Relaxed structures from a DFT study of CH3C(CH)O adsorbed on Al/Rh-terminated RhAl(110)

They can include metastable forms and reference structures, such as a clean host or a free molecule. Learned potentials proposed many of the starting structures, and made any amorphous part.

A slab (Al32C3H4ORh32), relaxed in rev-vdW-DF2 with the first 32 atoms held:
72
Lattice="10.3569 0 0 -3.4523 9.7646 0 0 0 25" pbc="T T F"
Rh 0.863 1.221 6
Al 3.452 1.221 6
Rh 6.042 1.221 6
Al 8.631 1.221 6
Al 0 3.662 6
Rh 2.589 3.662 6
Al 5.178 3.662 6
Rh 7.768 3.662 6
Rh -0.863 6.103 6
Al 1.726 6.103 6
Rh 4.315 6.103 6
Al 6.905 6.103 6
Al -1.726 8.544 6
Rh 0.863 8.544 6
Al 3.452 8.544 6
Rh 6.042 8.544 6
Al 0 0 8.114
Rh 2.589 0 8.114
Al 5.178 0 8.114
Rh 7.768 0 8.114
Rh -0.863 2.441 8.114
Al 1.726 2.441 8.114
Rh 4.315 2.441 8.114
Al 6.905 2.441 8.114
Al -1.726 4.882 8.114
Rh 0.863 4.882 8.114
Al 3.452 4.882 8.114
Rh 6.042 4.882 8.114
Rh -2.589 7.324 8.114
Al 0 7.324 8.114
Rh 2.589 7.324 8.114
Al 5.179 7.324 8.114
Rh 0.87 1.227 10.201
Rh 6.019 1.226 10.189
Al 8.618 1.207 10.232
Al 0.006 3.661 10.236
Rh 2.586 3.662 10.241
Al 5.178 3.659 10.242
Rh 7.764 3.662 10.175
Rh -0.851 6.1 10.191
Rh 4.315 6.101 10.19
Al 6.911 6.113 10.239
Al -1.727 8.543 10.237
Rh 0.862 8.545 10.186
Al 3.451 8.549 10.235
Rh 6.045 8.544 10.182
Al 3.457 1.221 10.262
Al 1.721 6.101 10.264
Rh 9.448 2.43 12.203
Rh 6.082 4.893 12.227
Rh 2.607 7.347 12.246
Rh -0.87 9.736 12.25
Rh 4.309 9.746 12.246
Rh 4.402 2.464 12.313
Rh 0.759 4.904 12.27
Rh -2.587 7.334 12.251
Al 1.76 2.355 12.444
Al 6.925 2.407 12.424
Al 8.596 4.904 12.418
Al 3.478 4.951 12.4
Al 0.008 7.324 12.438
Al 5.199 7.34 12.446
Al 6.883 9.754 12.434
Al 5.18 0.021 12.462
O 1.53 3.408 13.952
C 3.898 3.586 14.042
C 2.653 3.804 14.596
H 4.725 3.9 14.689
H 1.74 5.374 15.719
C 2.39 4.501 15.893
H 3.32 4.832 16.369
H 1.851 3.824 16.573

A slab (Al32C3H4ORh32), relaxed in rev-vdW-DF2 with the first 32 atoms held:
72
Lattice="10.3569 0 0 -3.4523 9.7646 0 0 0 25" pbc="T T F"
Rh 0.863 1.221 6
Al 3.452 1.221 6
Rh 6.042 1.221 6
Al 8.631 1.221 6
Al 0 3.662 6
Rh 2.589 3.662 6
Al 5.178 3.662 6
Rh 7.768 3.662 6
Rh -0.863 6.103 6
Al 1.726 6.103 6
Rh 4.315 6.103 6
Al 6.905 6.103 6
Al -1.726 8.544 6
Rh 0.863 8.544 6
Al 3.452 8.544 6
Rh 6.042 8.544 6
Al 0 0 8.114
Rh 2.589 0 8.114
Al 5.178 0 8.114
Rh 7.768 0 8.114
Rh -0.863 2.441 8.114
Al 1.726 2.441 8.114
Rh 4.315 2.441 8.114
Al 6.905 2.441 8.114
Al -1.726 4.882 8.114
Rh 0.863 4.882 8.114
Al 3.452 4.882 8.114
Rh 6.042 4.882 8.114
Rh -2.589 7.324 8.114
Al 0 7.324 8.114
Rh 2.589 7.324 8.114
Al 5.179 7.324 8.114
Rh 0.857 1.234 10.223
Al 3.451 1.221 10.249
Rh 6.055 1.21 10.179
Rh 2.584 3.666 10.204
Al 5.18 3.668 10.227
Rh 7.77 3.659 10.175
Rh -0.856 6.101 10.178
Al 1.727 6.101 10.242
Rh 4.307 6.11 10.186
Al 6.896 6.109 10.24
Al -1.732 8.54 10.233
Rh 0.871 8.534 10.182
Rh 6.03 8.55 10.185
Al 8.632 1.225 10.255
Al 0.006 3.655 10.261
Al 3.451 8.541 10.253
Rh 4.375 2.442 12.224
Rh 6.03 4.879 12.239
Rh 7.764 7.328 12.241
Rh -0.848 9.714 12.229
Rh 7.778 0.01 12.261
Rh -0.845 2.501 12.329
Rh 0.818 4.801 12.329
Rh 2.567 7.292 12.256
Al 0.003 0.011 12.424
Al 6.947 2.464 12.44
Al 8.573 4.92 12.387
Al 5.179 7.311 12.419
Al 1.728 9.753 12.392
Al 3.429 4.863 12.451
Al -0.013 7.261 12.459
Al 1.87 2.389 12.662
C -0.211 3.912 13.98
O 1.55 2.368 14.48
H -0.997 4.434 14.559
C 0.423 2.946 14.804
C -0.1 2.599 16.166
H -0.117 1.507 16.294
H 9.256 3.008 16.345
H 0.595 3.001 16.922

A slab (Al32C3H4ORh32), relaxed in rev-vdW-DF2 with the first 32 atoms held:
72
Lattice="10.3569 0 0 -3.4523 9.7646 0 0 0 25" pbc="T T F"
Rh 0.863 1.221 6
Al 3.452 1.221 6
Rh 6.042 1.221 6
Al 8.631 1.221 6
Al 0 3.662 6
Rh 2.589 3.662 6
Al 5.178 3.662 6
Rh 7.768 3.662 6
Rh -0.863 6.103 6
Al 1.726 6.103 6
Rh 4.315 6.103 6
Al 6.905 6.103 6
Al -1.726 8.544 6
Rh 0.863 8.544 6
Al 3.452 8.544 6
Rh 6.042 8.544 6
Al 0 0 8.114
Rh 2.589 0 8.114
Al 5.178 0 8.114
Rh 7.768 0 8.114
Rh -0.863 2.441 8.114
Al 1.726 2.441 8.114
Rh 4.315 2.441 8.114
Al 6.905 2.441 8.114
Al -1.726 4.882 8.114
Rh 0.863 4.882 8.114
Al 3.452 4.882 8.114
Rh 6.042 4.882 8.114
Rh -2.589 7.324 8.114
Al 0 7.324 8.114
Rh 2.589 7.324 8.114
Al 5.179 7.324 8.114
Rh 0.857 1.224 10.204
Al 3.452 1.221 10.249
Rh 6.053 1.216 10.182
Al 8.633 1.22 10.242
Rh 2.575 3.663 10.223
Al 5.18 3.669 10.233
Rh 7.772 3.655 10.178
Rh -0.86 6.101 10.175
Rh 4.306 6.112 10.185
Al 6.896 6.109 10.24
Al -1.732 8.54 10.227
Rh 0.877 8.535 10.179
Rh 6.032 8.549 10.186
Al 0.009 3.658 10.261
Al 1.723 6.1 10.255
Al 3.455 8.546 10.253
Rh 4.368 2.444 12.229
Rh 6.036 4.884 12.241
Rh -2.589 7.335 12.239
Rh -0.844 9.708 12.224
Rh 7.79 0.031 12.256
Rh -0.8 2.51 12.328
Rh 0.814 4.845 12.329
Rh 2.584 7.311 12.261
Al 5.19 0.002 12.392
Al 3.443 4.876 12.424
Al 8.577 4.924 12.388
Al -0.007 7.277 12.44
Al 5.191 7.327 12.419
Al 0.011 0.028 12.451
Al 6.959 2.474 12.459
Al 1.823 2.322 12.664
C -0.311 3.779 13.977
O 1.734 2.637 14.481
H -1.064 4.347 14.557
C 0.814 3.509 14.801
C 0.968 4.125 16.16
H 1.995 4.494 16.29
H 0.257 4.942 16.33
H 0.808 3.342 16.92
